Relaxed structures from a DFT study of a Si dangling bond (backed by three Si) near the interface of nitrided SiO2 on Si(001)

They can include metastable forms and reference structures, such as a clean host or a free molecule. Learned potentials proposed many of the starting structures, and made any amorphous part.

A periodic cell (H9N18O158Si338, net moment 1 μB), relaxed in HSE06:
523
Lattice="12.1738 12.1738 0 -12.1738 12.1738 0 0.1774 0.0424 29.7856" pbc="T T T"
O 0.737 5.75 0.162
O -7.298 9.832 0.189
O 4.876 9.832 0.189
O 0.738 17.923 0.162
Si -1.473 11.729 0.344
Si 10.701 11.729 0.344
O -4.958 14.763 0.337
O 7.216 14.762 0.337
Si -10.561 12.468 0.379
Si 1.613 12.468 0.379
Si 4.022 5.374 0.579
Si -1.407 7.879 0.618
Si -5.805 10.361 0.626
Si 6.369 10.361 0.626
Si -3.411 15.219 0.576
Si 8.763 15.219 0.576
Si 4.022 17.547 0.579
Si -1.406 20.052 0.618
O 1.286 3.397 0.667
Si -8.748 9.271 0.731
Si 3.426 9.271 0.731
Si -6.393 14.086 0.682
Si 5.781 14.086 0.682
O 1.286 15.57 0.667
Si -3.677 6.988 0.751
Si -3.677 19.161 0.751
Si 0.071 6.335 1.58
Si 0.071 18.509 1.58
Si 1.41 2.2 1.774
Si -1.23 9.879 1.821
Si -2.38 13.432 1.752
Si 9.794 13.432 1.752
Si 1.41 14.374 1.774
Si -1.23 22.053 1.821
Si -3.561 4.958 1.908
Si 3.754 7.286 1.894
Si -4.823 8.639 1.917
Si 7.351 8.639 1.917
Si -7.318 15.834 1.922
Si 4.856 15.833 1.923
Si -3.561 17.132 1.908
Si 3.754 19.46 1.894
Si -9.752 10.931 1.968
Si 2.422 10.931 1.968
Si -6.071 12.206 2.016
Si 6.103 12.206 2.016
Si -0.532 1.838 3.121
Si -1.614 5.439 3.108
Si 1.837 6.754 3.14
Si -0.533 14.012 3.121
Si -1.613 17.613 3.108
Si 1.837 18.929 3.14
Si -4.146 12.787 3.23
Si 8.027 12.787 3.229
Si -5.436 16.494 3.215
Si 6.738 16.494 3.215
Si -6.616 7.914 3.255
Si 5.559 7.914 3.255
Si -3.006 9.284 3.255
Si 9.168 9.284 3.255
Si 0.598 10.301 3.254
Si -7.936 11.638 3.309
Si 4.238 11.638 3.308
Si -9.093 15.139 3.268
Si 3.081 15.14 3.268
Si 0.599 22.475 3.254
Si 0.038 0.021 4.542
Si -1.116 3.648 4.537
Si 2.431 4.882 4.497
Si -2.317 7.327 4.455
Si 0.037 12.195 4.542
Si -4.794 14.645 4.545
Si 7.38 14.645 4.545
Si -1.116 15.822 4.537
Si 2.432 17.056 4.498
Si -2.317 19.501 4.455
Si -6.025 6.104 4.613
Si 1.251 8.506 4.597
Si -7.276 9.757 4.577
Si 4.898 9.757 4.576
Si -6.024 18.277 4.613
Si 1.251 20.68 4.597
Si -3.595 11.025 4.671
Si 8.579 11.025 4.67
Si -8.472 13.414 4.701
Si 3.702 13.414 4.701
Si -2.966 3.078 5.9
Si 0.665 4.276 5.924
Si 4.271 5.487 5.89
Si -4.145 6.722 5.878
Si -0.573 7.918 5.928
Si -9.086 9.132 5.936
Si 3.088 9.131 5.934
Si -5.451 10.377 5.947
Si 6.723 10.377 5.946
Si -2.966 15.252 5.9
Si 0.665 16.451 5.924
Si 4.271 17.661 5.891
Si -4.145 18.895 5.877
Si -0.573 20.092 5.928
Si -1.743 11.61 5.969
Si 10.431 11.61 5.969
Si -10.336 12.791 5.964
Si 1.838 12.791 5.963
Si -6.598 14.031 5.959
Si 5.576 14.031 5.958
Si 1.264 2.467 7.3
Si -3.571 4.907 7.268
Si 0.047 6.101 7.283
Si 3.693 7.3 7.282
Si -4.799 8.533 7.261
Si 7.375 8.533 7.26
Si -1.154 9.751 7.294
Si -9.699 10.954 7.293
Si 2.475 10.954 7.291
Si -6.032 12.194 7.314
Si 6.143 12.194 7.313
Si -2.367 13.44 7.292
Si 9.808 13.44 7.292
Si 1.264 14.641 7.299
Si -7.256 15.862 7.282
Si 4.917 15.862 7.281
Si -3.571 17.081 7.269
Si 0.048 18.275 7.284
Si 3.693 19.475 7.284
Si -1.153 21.925 7.294
Si -6.635 7.914 8.622
Si 5.539 7.913 8.62
Si -2.991 9.149 8.64
Si 9.184 9.149 8.639
Si -7.872 11.578 8.645
Si 4.302 11.578 8.644
Si -4.188 12.801 8.641
Si 7.986 12.801 8.64
Si 3.096 15.243 8.65
Si -5.421 16.486 8.625
Si 6.753 16.487 8.624
Si -0.553 1.868 8.661
Si 3.096 3.068 8.651
Si -1.764 5.514 8.651
Si 1.872 6.705 8.652
Si 0.672 10.335 8.66
Si -0.553 14.042 8.66
Si -1.764 17.688 8.651
Si 1.872 18.881 8.653
Si 0.671 22.51 8.662
Si -1.142 3.704 10.006
Si 2.508 4.9 10.026
Si -6.022 6.122 10.021
Si 6.151 6.122 10.021
Si -2.386 7.333 10.019
Si 1.264 8.512 10.034
Si -7.27 9.735 9.989
Si 4.904 9.734 9.986
Si -3.595 10.969 9.999
Si 8.58 10.968 9.997
Si -12.108 12.186 9.98
Si 0.066 12.185 9.976
Si -8.487 13.404 9.991
Si 3.687 13.404 9.988
Si -4.804 14.642 9.962
Si 7.37 14.642 9.961
Si -1.141 15.878 10.006
Si 2.508 17.075 10.025
Si -2.384 19.508 10.019
Si 1.264 20.687 10.037
Si -2.98 3.095 11.319
Si -5.442 10.348 11.332
Si 6.733 10.345 11.327
Si -1.745 11.566 11.327
Si 10.427 11.568 11.33
Si -6.642 14.027 11.296
Si 5.532 14.027 11.294
Si -2.979 15.268 11.319
Si 0.684 4.287 11.38
Si 4.327 5.542 11.402
Si -4.201 6.721 11.396
Si -0.571 7.929 11.4
Si 3.088 9.126 11.388
Si -10.299 12.777 11.363
Si 1.875 12.777 11.36
Si 0.684 16.461 11.379
Si 4.328 17.715 11.402
Si -4.2 18.895 11.395
Si -0.572 20.105 11.402
Si 3.089 21.301 11.391
Si -6.089 12.187 12.635
Si 6.085 12.183 12.627
Si -2.327 13.432 12.608
Si 9.842 13.433 12.61
Si 1.313 2.443 12.708
Si -3.585 4.874 12.74
Si -4.832 8.555 12.739
Si 7.342 8.554 12.738
Si -9.745 10.94 12.746
Si 2.427 10.939 12.74
Si 1.316 14.617 12.706
Si 4.989 15.849 12.673
Si -7.185 15.85 12.673
Si -3.582 17.048 12.739
Si 0.044 6.094 12.751
Si 3.712 7.358 12.822
Si -1.17 9.775 12.75
Si 0.045 18.268 12.751
Si 3.712 19.532 12.822
Si -1.172 21.951 12.754
Si -4.204 12.832 13.841
Si 7.965 12.834 13.841
Si -0.525 1.815 14.029
Si -7.896 11.561 14.04
Si 4.274 11.556 14.028
Si -0.522 13.988 14.027
Si -8.984 15.234 14.009
Si 3.193 15.228 14.009
Si -1.757 5.42 14.12
Si 1.827 6.737 14.138
Si -3.006 9.18 14.085
Si 9.163 9.183 14.087
Si -5.4 16.429 14.102
Si 6.774 16.424 14.105
Si -1.756 17.594 14.121
Si 1.828 18.91 14.138
Si -6.604 7.979 14.189
Si 5.57 7.98 14.188
Si 0.616 10.354 14.184
Si 0.615 22.528 14.186
Si -3.63 11.129 15.288
Si 8.535 11.132 15.29
Si -4.752 14.539 15.341
Si 7.414 14.53 15.345
Si 2.521 4.844 15.356
Si -2.385 7.294 15.37
Si -8.422 13.41 15.376
Si 3.761 13.398 15.369
Si 2.525 17.016 15.354
Si -2.386 19.468 15.37
Si -1.131 3.564 15.476
Si -7.211 9.879 15.544
Si 4.964 9.882 15.541
Si 0.019 12.227 15.513
Si 12.189 12.227 15.515
Si -1.126 15.738 15.474
Si -6.008 18.225 15.485
Si 6.167 18.223 15.485
Si 1.182 8.527 15.591
Si 1.182 20.699 15.591
Si -6.396 13.425 16.551
Si 5.763 13.447 16.603
Si 0.877 3.865 16.695
Si 4.17 5.826 16.709
Si -4.245 6.976 16.718
Si -5.539 11.21 16.669
Si 6.629 11.218 16.675
Si -2.051 12.179 16.677
Si 10.118 12.178 16.677
Si -10.313 13.092 16.733
Si 1.869 13.089 16.726
Si -2.8 14.58 16.658
Si 9.367 14.58 16.659
Si 0.883 16.037 16.692
Si 4.171 17.999 16.71
Si -4.246 19.152 16.718
Si 3.19 8.896 16.798
Si 3.189 21.068 16.8
Si -0.798 8.086 16.875
H -1.38 9.457 16.926
Si -0.799 20.259 16.875
H -1.38 21.631 16.925
O 3.712 7.364 17.006
O -4.938 8.482 17.01
O 7.238 8.486 17.009
O 3.71 19.535 17.009
O 1.384 2.404 17.267
O 1.394 14.575 17.26
O 0.718 4.884 17.953
O 2.328 12.149 17.991
O -9.85 12.15 17.995
H 5.588 14.007 17.969
O 0.722 17.053 17.952
O -3.14 15.38 18.091
O 9.028 15.381 18.093
O 4.228 5.172 18.204
N 9.97 11.349 18.228
N -2.201 11.352 18.227
O 4.229 17.345 18.205
N -4.975 10.802 18.33
N 7.196 10.805 18.335
N -9.161 9.491 18.442
N 3.013 9.491 18.44
O 0.422 10.469 18.382
O 0.421 22.641 18.382
Si -5.132 9.102 18.511
Si 7.041 9.104 18.511
Si -10.215 10.798 18.815
Si 1.96 10.799 18.814
Si -3.762 6.686 19.012
O -6.603 8.752 19.037
O 5.57 8.751 19.036
Si -3.763 18.861 19.012
Si -3.693 11.671 19.074
Si 8.481 11.67 19.078
Si -0.986 7.469 19.229
Si -0.974 10.578 19.196
Si -0.986 19.642 19.228
Si -0.975 22.75 19.196
O -3.977 13.269 19.269
O 8.201 13.269 19.273
O -4.042 8.276 19.4
O 8.132 8.278 19.4
Si 0.838 5.226 19.525
O -5.017 5.834 19.545
Si -3.791 14.87 19.488
Si 8.386 14.871 19.494
Si 0.838 17.398 19.524
O -5.018 18.01 19.545
Si -8.101 8.743 19.609
Si 4.072 8.742 19.608
Si 3.811 5.593 19.718
N -2.222 6.207 19.664
O 0.425 6.793 19.704
Si 3.811 17.767 19.719
N -2.223 18.381 19.662
O 0.425 18.964 19.701
O 3.72 7.195 19.933
O -5.266 15.46 19.859
O 6.911 15.459 19.872
O 3.72 19.368 19.933
N -1.212 9.02 20.04
N -1.212 21.192 20.04
O 2.34 4.989 20.061
O 2.34 17.162 20.062
O -0.291 4.347 20.28
O -0.292 16.52 20.278
O -10.197 11.044 20.409
O 1.979 11.046 20.408
O -0.829 11.7 20.377
O 11.344 11.7 20.376
Si -5.628 16.897 20.532
Si 6.547 16.899 20.536
O -3.407 11.156 20.588
O 8.767 11.155 20.592
Si -1.806 4.799 20.693
O 4.948 4.92 20.656
Si -1.808 16.972 20.69
O 4.949 17.094 20.658
N -2.783 3.304 20.785
N -2.787 15.478 20.782
O -8.139 9.613 20.979
O 4.034 9.613 20.978
Si -2.085 11.679 21.401
Si 10.091 11.678 21.403
Si -9.262 10.577 21.642
Si 2.912 10.578 21.641
Si -1.447 9.024 21.777
Si -1.445 21.197 21.778
O -4.854 17.149 21.935
O 7.323 17.155 21.938
O -2.344 13.078 22.061
O 9.833 13.078 22.063
O -1.68 5.332 22.238
O -2.752 8.201 22.245
O -1.68 17.505 22.236
O -2.751 20.374 22.245
O -8.699 11.934 22.309
O 3.476 11.934 22.308
Si -2.868 14.574 22.294
Si 9.309 14.573 22.297
O -1.699 10.505 22.412
O 10.478 10.504 22.412
O -0.145 8.488 22.578
O -0.143 20.659 22.578
O 2.148 9.718 22.76
O 2.148 21.891 22.762
O -4.325 14.397 23.023
O 7.852 14.397 23.024
O -6.337 12.683 23.079
O 5.838 12.685 23.078
O -1.793 3.004 23.327
O -1.795 15.178 23.324
Si -5.133 5.642 23.384
Si -5.134 17.813 23.381
Si -1.189 4.482 23.531
O 5.443 5.54 23.467
O -4.733 7.203 23.536
Si -1.19 16.654 23.529
O 5.443 17.715 23.468
O -4.732 19.374 23.531
O 0.417 4.438 23.627
Si 0.928 9.12 23.612
Si -7.869 12.484 23.565
Si 4.306 12.485 23.564
O 0.416 16.61 23.625
Si 0.929 21.292 23.613
Si -3.436 8.168 23.722
Si -3.437 20.339 23.721
O 2.893 5.253 24.01
Si -5.192 13.399 23.979
Si 6.982 13.399 23.979
O 2.892 17.426 24.01
O -8.331 13.931 24.164
O 3.844 13.931 24.164
O -3.8 9.643 24.315
O 8.373 9.641 24.314
O -4.395 4.772 24.535
O -4.395 16.945 24.532
Si 4.37 5.434 24.637
O 1.392 7.924 24.592
O 0.355 10.288 24.558
O -4.268 12.241 24.572
O 7.905 12.239 24.572
Si 4.37 17.607 24.637
O 1.393 20.097 24.593
O 0.354 22.46 24.559
Si 1.572 4.651 24.724
H -2.51 7.539 24.657
O -8.004 11.388 24.749
O 4.171 11.389 24.748
Si 1.571 16.824 24.723
H -2.512 19.709 24.657
O -1.821 5.028 24.909
O -1.821 17.201 24.907
O -1.903 11.436 25.09
O 10.27 11.434 25.09
Si -3.458 10.99 25.162
Si 8.716 10.988 25.162
O -5.996 14.132 25.221
O 6.178 14.131 25.221
Si -7.551 14.631 25.433
Si 4.623 14.63 25.433
O 4.528 6.783 25.511
O -7.515 16.251 25.473
O 4.659 16.251 25.473
O 4.527 18.957 25.512
O 1.888 3.311 25.559
Si -3.215 4.635 25.642
O 1.887 15.484 25.559
Si -3.215 16.808 25.64
Si -0.529 10.911 25.742
Si -0.529 23.084 25.742
O 1.103 5.667 25.865
O -6.821 9.387 25.916
O 5.353 9.387 25.916
O 1.102 17.84 25.864
Si 0.879 7.235 25.962
Si 0.879 19.408 25.963
O -0.691 7.42 26.248
Si -7.818 10.655 26.158
Si 4.357 10.655 26.158
O -0.69 19.593 26.248
O -3.13 15.32 26.268
O 9.044 15.32 26.269
Si -6.921 7.859 26.481
Si 5.253 7.859 26.48
O -11.85 12.045 26.502
O 0.324 12.045 26.503
O -9.197 10.01 26.727
O 2.977 10.011 26.727
O -3.82 10.774 26.721
O 8.354 10.773 26.721
O -3.484 5.65 26.846
O -5.451 7.36 26.843
O 6.723 7.361 26.843
O -3.484 17.824 26.843
O -0.925 9.861 26.896
N -8.396 14.231 26.905
N 3.778 14.231 26.904
O -0.925 22.035 26.897
Si 2.289 2.936 27.083
Si 2.289 15.11 27.083
O 1.673 7.807 27.231
O 1.674 19.978 27.232
O -2.971 8.186 27.263
Si -1.375 8.392 27.333
O -7.336 11.756 27.26
O 4.838 11.756 27.26
O -2.971 20.36 27.263
Si -1.375 20.565 27.334
Si -4.035 7.001 27.504
O -1.376 13.684 27.492
O 10.798 13.683 27.492
Si -4.035 19.174 27.504
Si -2.783 14.449 27.599
Si 9.391 14.448 27.599
O 1.156 2.009 27.719
Si 2.855 8.745 27.739
O 1.156 14.184 27.72
Si 2.855 20.918 27.739
Si 0.061 0.847 27.768
O 4.27 7.944 27.765
Si 0.061 13.021 27.769
H -4.905 13.524 27.8
H 7.269 13.523 27.8
O 4.27 20.118 27.766
N -3.941 13.228 27.867
N 8.233 13.227 27.867
O 2.328 4.232 28.078
Si -3.73 11.556 28.136
Si 8.444 11.555 28.136
Si -7.968 13.033 28.058
Si 4.206 13.033 28.058
O 2.328 16.406 28.077
O -0.852 8.095 28.817
O -0.851 20.268 28.817
O -2.647 3.313 28.852
O -2.307 11.342 28.907
O 9.867 11.341 28.907
O -2.647 15.488 28.852
O -9.227 12.612 28.988
O 2.947 12.612 28.988
O -6.831 13.661 29.023
O 5.343 13.662 29.023
O -4.218 6.774 29.078
O -4.865 10.859 29.053
O 7.309 10.859 29.053
O -4.216 18.946 29.078
H 5.101 5.622 29.202
H 5.102 17.793 29.202
O 2.567 9.187 29.25
O 2.567 21.36 29.251
N 0.211 0.119 29.355
N 0.211 12.293 29.355
Si 2.081 4.686 29.631
Si 2.082 16.859 29.631
